Relaxed point defects in PtZn2O4 (P1)

Each is one defect in a periodic cell, named by the atoms that it adds and removes. Nearby atoms may have rearranged, and its site needn't be the most stable one. Unless it was free, the lattice is the bulk crystal's, which may come from another functional.

Pt in place of one O atom (O63Pt17Zn32, charge -2, atomic moments summing to 1.9 μB), loosely relaxed in r2SCAN:
112
Lattice="-8.4519 -8.4394 -0.085 -0.1358 8.4903 -8.5415 8.5021 -0.135 -8.5407" pbc="T T T"
Zn 5.238 5.113 -16.129
Zn 7.265 7.237 -16.069
Pt 0.983 0.94 -16.012
Zn 3.189 3.02 -15.968
O -1.215 -1.197 -13.997
O 5.352 5.351 -13.995
Zn 3.066 0.911 -13.884
Pt 7.371 5.202 -13.898
Pt 5.181 7.361 -13.927
Pt 0.96 3.12 -13.795
O 1.014 1.121 -13.723
O 2.977 3.027 -13.729
Zn 4.268 4.273 -12.845
Zn -0.112 -0.082 -12.662
O -1.082 -3.288 -11.957
O -3.372 -0.984 -11.975
Zn 3.066 -1.259 -11.867
Zn 2.952 7.357 -11.872
Zn 1.028 -3.363 -11.756
O 3.221 0.886 -11.757
Pt -3.367 1.05 -11.812
O 0.91 3.212 -11.775
O 1.042 -1.342 -11.734
Pt 5.231 0.942 -11.742
O -1.358 1.127 -11.698
O 5.237 2.962 -11.661
Zn -1.248 3.266 -11.662
Zn 0.917 5.275 -11.735
Zn 7.346 3.15 -11.648
O 3.034 5.266 -11.637
Zn 2.846 2.821 -11.372
Zn -2.19 -2.114 -10.857
Pt 1.217 1.203 -10.245
O -5.528 -1.115 -9.758
O -3.365 1.064 -9.784
O -1.09 -5.51 -9.695
O 1.141 -3.379 -9.65
O -3.298 -3.168 -9.653
O 3.06 -1.351 -9.71
Pt 1.029 -1.221 -9.71
O -1.003 -0.976 -9.695
O 5.348 0.977 -9.712
Pt -1.2 1.071 -9.677
Pt 0.908 7.388 -9.65
Pt 3.173 -3.38 -9.639
Pt 7.384 0.922 -9.625
O -1.266 3.096 -9.644
Zn -3.347 3.164 -9.561
O 3.272 3.323 -9.552
Pt 3.142 5.299 -9.597
O 1.082 5.362 -9.615
Zn 5.334 3.175 -9.484
Zn 4.14 -0.17 -8.501
Zn -4.408 -0.03 -8.492
Zn -0.087 4.13 -8.462
Zn 0.008 -4.429 -8.433
O -0.925 -7.586 -7.683
O -5.236 -3.226 -7.68
O 0.997 -1.022 -7.683
O -7.571 -0.948 -7.702
O -0.978 0.981 -7.657
O -3.18 -5.265 -7.564
O 3.261 -3.421 -7.615
Zn -3.164 -3.239 -7.569
Zn -1.12 -1.123 -7.598
Pt 1.076 1.017 -7.582
O -3.335 3.223 -7.509
O -1.087 -3.155 -7.402
O 5.377 -1.233 -7.394
O -3.157 -1.105 -7.4
O 3.091 1.045 -7.426
O -5.506 1.122 -7.364
Zn 3.277 3.103 -7.439
O -1.178 5.36 -7.382
O 1.176 -5.528 -7.262
O 1.117 3.04 -7.344
Zn 2.187 -2.199 -6.585
Zn -6.349 -2.107 -6.582
Zn -2.059 -6.373 -6.526
Zn -2.143 2.152 -6.512
O -5.441 -5.353 -5.463
O -7.564 -3.237 -5.408
Pt -1.058 -3.2 -5.379
O -3.089 -3.078 -5.416
O -1.183 -1.168 -5.422
Pt -3.231 -1.056 -5.392
O 3.298 -1.111 -5.367
O -5.246 -1.017 -5.352
Zn 3.096 0.992 -5.373
O -3.195 -7.548 -5.319
O -0.934 -5.23 -5.294
O 0.975 -3.316 -5.336
O 1.034 1.149 -5.265
Pt 1.006 3.153 -5.317
O -1.037 3.304 -5.286
O -3.283 0.975 -5.243
Zn -4.316 -4.313 -4.248
Zn -0.067 -0.023 -4.186
O -5.225 -7.523 -3.385
O -7.56 -5.23 -3.4
O -1.007 -3.232 -3.355
O -3.306 -0.946 -3.352
O -3.151 -5.444 -3.17
O -5.397 -3.156 -3.122
O 1.074 -1.187 -3.118
O -1.252 1.142 -3.103
Zn -6.289 -6.273 -2.329
Zn -2.198 -2.159 -2.247
O -7.558 -7.526 -1.287
O -3.307 -3.228 -1.081
O -0.999 -0.992 -1.091
O -5.287 -5.244 -1.02

Pt in place of one O atom (O63Pt17Zn32, charge +1, atomic moments summing to 0.9 μB), loosely relaxed in r2SCAN:
112
Lattice="-8.4519 -8.4394 -0.085 -0.1358 8.4903 -8.5415 8.5021 -0.135 -8.5407" pbc="T T T"
Zn 3.119 3.076 -16.175
Pt 0.94 0.941 -16.083
Zn 5.189 5.109 -16.052
Zn 7.208 7.212 -16.076
Zn 3.512 0.893 -14.454
O -1.24 -1.234 -13.991
O 0.872 1.056 -14.037
Pt 7.356 5.186 -13.854
O 5.313 5.296 -13.886
Pt 5.168 7.326 -13.89
Pt 0.954 3.077 -13.849
O 2.94 2.707 -13.516
Zn -0.227 -0.085 -12.788
Zn 4.149 4.107 -12.629
Pt 2.496 0.952 -12.221
O -0.947 -3.229 -11.918
Zn 3.306 -1.389 -11.945
O -3.317 -0.976 -11.939
O 0.739 3.278 -11.857
Zn 2.99 7.349 -11.86
Zn 1.069 -3.379 -11.767
Pt 5.171 0.955 -11.764
Pt -3.282 1.054 -11.81
Zn 0.939 5.314 -11.779
O 1.29 -0.787 -11.682
O -1.258 1.126 -11.652
Zn -1.259 3.324 -11.666
O 5.327 2.954 -11.628
Zn 7.361 3.126 -11.65
O 3.002 5.311 -11.631
Zn -2.177 -2.162 -10.841
Zn 1.889 2.511 -10.508
O -5.513 -1.142 -9.783
O -3.155 1.08 -9.782
O -1.045 -5.491 -9.694
Pt 3.202 -3.273 -9.668
O -3.322 -3.203 -9.671
O 1.159 -3.09 -9.725
O 3.106 -1.227 -9.712
Pt 1.094 -1.064 -9.681
O -0.954 -0.976 -9.68
O 5.367 0.974 -9.729
Pt 7.392 0.936 -9.621
Pt -1.145 1.06 -9.633
O -1.207 3.067 -9.613
Zn -3.297 3.233 -9.574
Pt 3.116 5.279 -9.6
O 1.054 5.366 -9.616
Pt 0.916 7.386 -9.637
O 0.902 0.982 -9.479
Zn 5.299 3.137 -9.547
O 3.205 3.297 -9.464
Zn -4.31 -0.116 -8.623
Zn 0.01 -4.38 -8.487
Zn 4.195 -0.102 -8.456
Zn -0.119 4.194 -8.424
O -0.946 -7.605 -7.652
O -5.242 -3.236 -7.68
O -7.612 -0.949 -7.681
O -5.547 1.139 -7.701
O -3.181 -5.297 -7.616
O 3.247 -3.372 -7.65
Zn -3.152 -3.279 -7.603
Zn -1.122 -1.177 -7.602
O 0.98 -1.024 -7.635
O -1.013 0.978 -7.606
O -3.417 3.2 -7.513
O -1.062 -3.176 -7.424
O 5.34 -1.251 -7.355
O -3.125 -1.129 -7.45
Pt 1.025 1.013 -7.443
O 3.025 1.058 -7.403
Zn 3.301 3.127 -7.393
O 1.214 -5.534 -7.347
O 1.081 3.029 -7.345
O -1.245 5.336 -7.333
Zn -6.352 -2.119 -6.604
Zn -2.065 -6.364 -6.546
Zn 2.215 -2.195 -6.529
Zn -2.124 2.244 -6.516
O -3.05 -3.092 -5.451
O -5.171 -1.009 -5.468
O -5.425 -5.354 -5.447
O -0.918 -5.215 -5.381
O -7.558 -3.229 -5.366
Pt -1.02 -3.205 -5.401
O -1.115 -1.176 -5.443
Pt -3.145 -1.075 -5.436
O 1.051 1.132 -5.431
O -3.16 -7.565 -5.303
O 1.017 -3.361 -5.347
O 3.294 -1.083 -5.344
O -3.142 0.962 -5.29
Zn 3.188 1.014 -5.346
Pt 1.021 3.164 -5.313
O -1.011 3.305 -5.266
Zn -4.257 -4.32 -4.271
Zn -0.072 -0.034 -4.176
O -5.148 -7.519 -3.363
O -7.52 -5.248 -3.4
O -1.002 -3.186 -3.377
O -3.228 -0.955 -3.404
O -3.101 -5.436 -3.169
O -5.407 -3.153 -3.157
O 1.104 -1.141 -3.101
O -1.125 1.153 -3.072
Zn -6.243 -6.275 -2.352
Zn -2.153 -2.128 -2.237
O -7.507 -7.498 -1.101
O -5.262 -5.142 -1.119
O -3.292 -3.199 -1.067
O -0.981 -0.979 -1.065

Pt in place of one O atom (O63Pt17Zn32, charge -3, atomic moments summing to 0.9 μB), loosely relaxed in r2SCAN:
112
Lattice="-8.4519 -8.4394 -0.085 -0.1358 8.4903 -8.5415 8.5021 -0.135 -8.5407" pbc="T T T"
Zn 5.237 5.11 -16.13
Zn 7.283 7.254 -16.11
Pt 0.987 0.934 -16.011
Zn 3.171 3.008 -15.927
O -1.215 -1.197 -14.019
O 5.347 5.349 -14.003
Zn 2.962 0.872 -13.87
Pt 7.369 5.203 -13.919
Pt 5.183 7.361 -13.941
O 2.98 3.025 -13.684
Pt 0.962 3.118 -13.71
O 1.082 1.181 -13.293
Zn 4.273 4.27 -12.834
Zn -0.16 -0.117 -12.672
O -1.092 -3.29 -11.977
O -3.364 -0.984 -11.989
Zn 3.047 -1.256 -11.858
Zn 2.958 7.356 -11.887
Zn 1.026 -3.363 -11.752
Pt -3.381 1.049 -11.82
O 1.022 -1.364 -11.728
O 3.23 0.859 -11.699
Pt 5.222 0.939 -11.732
O -1.38 1.123 -11.684
O 5.24 2.958 -11.653
Zn 7.357 3.147 -11.663
O 0.918 3.257 -11.682
Zn 0.922 5.265 -11.728
Zn -1.264 3.261 -11.649
O 3.055 5.273 -11.631
Zn 2.859 2.798 -11.341
Zn -2.186 -2.117 -10.867
Pt 1.211 1.207 -10.288
O -5.518 -1.106 -9.782
O -3.38 1.06 -9.786
O -1.061 -5.498 -9.708
O -3.279 -3.161 -9.651
O 3.049 -1.359 -9.698
Pt 1.018 -1.204 -9.71
O -1.015 -0.982 -9.692
Pt 7.403 0.929 -9.667
O 5.349 0.993 -9.694
Pt -1.19 1.067 -9.674
Pt 0.916 7.395 -9.709
O 1.139 -3.386 -9.631
Pt 3.173 -3.389 -9.629
O -1.286 3.093 -9.634
Pt 3.161 5.305 -9.594
O 1.105 5.364 -9.582
Zn -3.365 3.149 -9.539
Zn 5.367 3.179 -9.474
O 3.306 3.332 -9.534
Zn 4.146 -0.162 -8.514
Zn -4.432 -0.02 -8.481
Zn -0.082 4.135 -8.482
Zn 0.037 -4.462 -8.395
O -7.566 -0.928 -7.761
O -0.9 -7.586 -7.716
O -5.22 -3.212 -7.676
O 0.996 -1.011 -7.684
O -0.975 0.983 -7.654
O -3.157 -5.259 -7.551
O 3.259 -3.429 -7.607
Zn -3.152 -3.233 -7.564
Zn -1.12 -1.122 -7.588
Pt 1.079 1.026 -7.609
O -3.345 3.221 -7.491
O -1.078 -3.159 -7.401
O 5.385 -1.232 -7.409
O -3.16 -1.097 -7.398
O 3.092 1.052 -7.441
O 1.124 3.043 -7.366
Zn 3.294 3.107 -7.446
O -1.178 5.37 -7.402
O -5.5 1.118 -7.335
O 1.169 -5.56 -7.184
Zn 2.175 -2.205 -6.583
Zn -6.368 -2.082 -6.621
Zn -2.018 -6.377 -6.537
Zn -2.162 2.131 -6.499
O -5.437 -5.341 -5.479
O 0.967 -3.31 -5.367
O -7.566 -3.222 -5.434
Pt -1.061 -3.203 -5.376
O -3.096 -3.08 -5.408
O -1.19 -1.166 -5.42
Pt -3.241 -1.056 -5.387
O 3.303 -1.107 -5.384
Zn 3.096 0.997 -5.389
O -3.184 -7.545 -5.332
O -0.937 -5.237 -5.259
O -5.259 -1.037 -5.346
O 1.04 1.16 -5.283
Pt 1.01 3.17 -5.335
O -1.033 3.306 -5.306
O -3.316 0.972 -5.235
Zn -4.321 -4.304 -4.25
Zn -0.043 -0.004 -4.176
O -5.235 -7.519 -3.414
O -7.548 -5.206 -3.422
O -1.016 -3.239 -3.351
O -3.319 -0.949 -3.347
O -3.174 -5.446 -3.161
O 1.084 -1.236 -3.184
O -1.263 1.161 -3.152
O -5.398 -3.154 -3.111
Zn -6.287 -6.265 -2.33
Zn -2.207 -2.163 -2.254
O -7.603 -7.575 -1.631
O -3.307 -3.233 -1.078
O -0.994 -0.989 -1.143
O -5.296 -5.252 -1.004

Pt in place of one Zn atom (O64Pt17Zn31, charge +2), loosely relaxed in r2SCAN:
112
Lattice="-8.4519 -8.4394 -0.085 -0.1358 8.4903 -8.5415 8.5021 -0.135 -8.5407" pbc="T T T"
Pt 0.967 0.944 -16.062
Pt 3.126 3.071 -16.054
Zn 5.287 5.198 -16.128
Zn 7.245 7.227 -16.072
O -1.225 -1.221 -14.017
O 0.989 1.071 -14.039
O 3 3.034 -14.027
O 5.322 5.314 -13.954
Zn 3.094 0.906 -13.862
Pt 0.962 3.111 -13.904
Pt 7.355 5.183 -13.89
Pt 5.178 7.341 -13.904
Zn -0.145 -0.119 -12.764
Zn 4.178 4.159 -12.712
O -1.022 -3.263 -11.954
O -3.328 -0.969 -11.957
Zn 3.079 -1.18 -11.881
O 0.899 3.169 -11.917
Zn 1.047 -3.275 -11.82
O 3.246 0.906 -11.837
Pt 5.255 0.964 -11.771
Pt -3.28 1.059 -11.81
Zn 0.967 5.262 -11.769
Zn 2.991 7.359 -11.848
O 1.057 -1.178 -11.671
O -1.245 1.105 -11.667
O 5.318 2.963 -11.683
Zn 7.365 3.17 -11.659
Zn -1.163 3.259 -11.69
O 3.018 5.311 -11.662
Zn -2.207 -2.17 -10.858
Zn 2.205 2.204 -10.823
O -3.157 1.095 -9.775
O -1.081 -5.494 -9.716
Pt 3.204 -3.266 -9.674
O -3.335 -3.216 -9.672
O 1.147 -3.156 -9.688
O 3.046 -1.256 -9.693
O -5.5 -1.138 -9.745
Pt 1.019 -1.138 -9.658
O 5.388 0.977 -9.743
Zn -3.194 3.289 -9.673
O 1.053 5.382 -9.655
O -1.012 -1.008 -9.647
Pt 7.399 0.939 -9.613
Pt -1.139 1.037 -9.643
O -1.161 3.049 -9.644
Zn 5.269 3.153 -9.564
O 3.173 3.256 -9.554
Pt 3.108 5.253 -9.628
Pt 0.931 7.392 -9.624
O 0.912 0.913 -9.527
Zn -0.077 -4.314 -8.552
Zn -4.321 -0.067 -8.562
Zn 4.177 -0.106 -8.473
Zn -0.059 4.173 -8.459
O -0.908 -7.577 -7.663
O -5.276 -3.266 -7.705
O -7.57 -0.923 -7.659
O -3.202 -5.303 -7.623
O 3.287 -3.4 -7.626
Zn -3.197 -3.274 -7.59
Zn -1.175 -1.163 -7.57
O 0.971 -1.031 -7.613
O -1.03 0.971 -7.612
O -3.39 3.247 -7.589
Pt 1.02 1.001 -7.469
O -5.5 1.183 -7.459
O 1.191 -5.496 -7.428
O -1.115 -3.17 -7.404
O 5.358 -1.218 -7.376
O -3.187 -1.13 -7.411
O 3.016 1.045 -7.418
Zn 3.271 3.108 -7.443
O -1.191 5.341 -7.378
O 1.087 3.011 -7.347
Zn -6.323 -2.139 -6.574
Zn -2.093 -6.345 -6.529
Zn 2.193 -2.177 -6.495
Zn -2.193 2.17 -6.476
O -5.436 -5.351 -5.446
O 0.984 -3.351 -5.355
O -7.565 -3.255 -5.394
Pt -1.058 -3.209 -5.381
O -3.085 -3.079 -5.422
O -1.193 -1.18 -5.422
Pt -3.239 -1.059 -5.404
O -5.257 -0.994 -5.391
O 1.039 1.114 -5.446
O -3.162 -7.556 -5.301
O -0.912 -5.239 -5.323
O 3.301 -1.072 -5.347
O -3.293 0.982 -5.27
Zn 3.186 1.03 -5.349
Pt 1.012 3.154 -5.322
O -1.035 3.292 -5.303
Zn -4.292 -4.285 -4.251
Zn -0.085 -0.058 -4.199
O -7.518 -5.219 -3.392
O -0.97 -3.227 -3.36
O -3.302 -0.931 -3.37
O -5.148 -7.497 -3.344
O -3.09 -5.425 -3.179
O -5.39 -3.087 -3.129
O 1.099 -1.132 -3.09
O -1.214 1.138 -3.091
Zn -6.243 -6.247 -2.363
Zn -2.149 -2.109 -2.29
O -3.289 -3.167 -1.089
O -0.97 -0.972 -1.066
O -7.491 -7.478 -1.038
O -5.217 -5.167 -1.004

Pt in place of one Zn atom (O64Pt17Zn31, charge +1, atomic moments summing to 0.9 μB), loosely relaxed in r2SCAN:
112
Lattice="-8.4519 -8.4394 -0.085 -0.1358 8.4903 -8.5415 8.5021 -0.135 -8.5407" pbc="T T T"
Zn 5.288 5.204 -16.129
Zn 7.28 7.246 -16.087
Pt 0.991 0.926 -16.05
Pt 3.122 3.066 -16.028
O -1.208 -1.211 -14.011
O 3.007 3.043 -13.997
O 5.327 5.323 -13.957
Pt 7.359 5.193 -13.897
Pt 5.194 7.351 -13.913
Zn 3.037 0.886 -13.843
O 1.008 1.119 -13.785
Pt 0.965 3.12 -13.849
Zn -0.127 -0.099 -12.73
Zn 4.184 4.159 -12.713
O -1.027 -3.263 -11.962
O -3.317 -0.962 -11.965
Zn 3.067 -1.187 -11.872
O 0.894 3.206 -11.859
Zn 2.997 7.364 -11.868
Zn 1.045 -3.281 -11.815
O 3.243 0.894 -11.804
Pt 5.243 0.963 -11.771
Pt -3.279 1.065 -11.81
Zn 0.967 5.27 -11.772
O 5.323 2.962 -11.684
Zn 7.37 3.168 -11.669
Zn -1.169 3.268 -11.669
O 3.031 5.319 -11.668
O 1.049 -1.208 -11.644
O -1.253 1.112 -11.642
Zn -2.203 -2.166 -10.864
Zn 2.195 2.196 -10.808
O -5.49 -1.135 -9.772
O -3.17 1.095 -9.771
O -1.063 -5.493 -9.727
Pt 3.194 -3.277 -9.661
O -3.324 -3.219 -9.678
O 1.141 -3.167 -9.666
O 3.04 -1.266 -9.676
Pt 7.416 0.936 -9.654
O 5.382 0.984 -9.739
Zn -3.219 3.282 -9.662
O 1.064 5.37 -9.65
Pt 0.936 7.395 -9.679
Pt 1.013 -1.15 -9.641
O -1.019 -1.01 -9.638
Pt -1.153 1.036 -9.629
O -1.181 3.048 -9.625
Zn 5.286 3.147 -9.559
O 3.189 3.256 -9.556
Pt 3.114 5.256 -9.634
O 0.901 0.906 -9.521
Zn -0.058 -4.356 -8.516
Zn -4.347 -0.056 -8.549
Zn 4.191 -0.101 -8.481
Zn -0.057 4.185 -8.467
O -0.89 -7.584 -7.71
O -5.263 -3.272 -7.712
O -7.552 -0.948 -7.727
O -3.184 -5.31 -7.615
O 3.28 -3.399 -7.616
Zn -3.191 -3.279 -7.592
Zn -1.184 -1.168 -7.562
O 0.962 -1.027 -7.597
O -1.032 0.968 -7.595
O -3.392 3.252 -7.58
Pt 1.019 1.003 -7.467
O 1.196 -5.498 -7.359
O -1.113 -3.177 -7.405
O 5.378 -1.212 -7.385
O -3.197 -1.134 -7.413
O 3.017 1.047 -7.427
O -5.463 1.181 -7.422
O 1.09 3.013 -7.362
Zn 3.284 3.106 -7.45
O -1.189 5.354 -7.385
Zn -2.041 -6.363 -6.554
Zn -6.336 -2.13 -6.614
Zn 2.187 -2.178 -6.488
Zn -2.209 2.166 -6.466
O -5.433 -5.342 -5.459
O 0.973 -3.325 -5.362
O -7.563 -3.246 -5.408
Pt -1.065 -3.207 -5.38
O -3.096 -3.082 -5.422
O -1.209 -1.178 -5.425
Pt -3.256 -1.061 -5.404
O 3.318 -1.064 -5.366
O -5.274 -1.015 -5.386
Zn 3.2 1.039 -5.361
O 1.045 1.125 -5.45
O -3.142 -7.547 -5.306
O -0.911 -5.236 -5.301
O -3.317 0.98 -5.268
Pt 1.015 3.166 -5.337
O -1.033 3.301 -5.319
Zn -4.3 -4.286 -4.247
Zn -0.085 -0.054 -4.212
O -5.142 -7.491 -3.372
O -7.515 -5.198 -3.415
O -0.984 -3.224 -3.359
O -3.32 -0.932 -3.37
O -3.098 -5.42 -3.17
O 1.104 -1.153 -3.152
O -5.391 -3.092 -3.117
O -1.227 1.145 -3.134
Zn -6.29 -6.291 -2.363
Zn -2.163 -2.109 -2.294
O -7.517 -7.508 -1.305
O -3.297 -3.172 -1.087
O -0.967 -0.975 -1.11
O -5.238 -5.179 -0.99
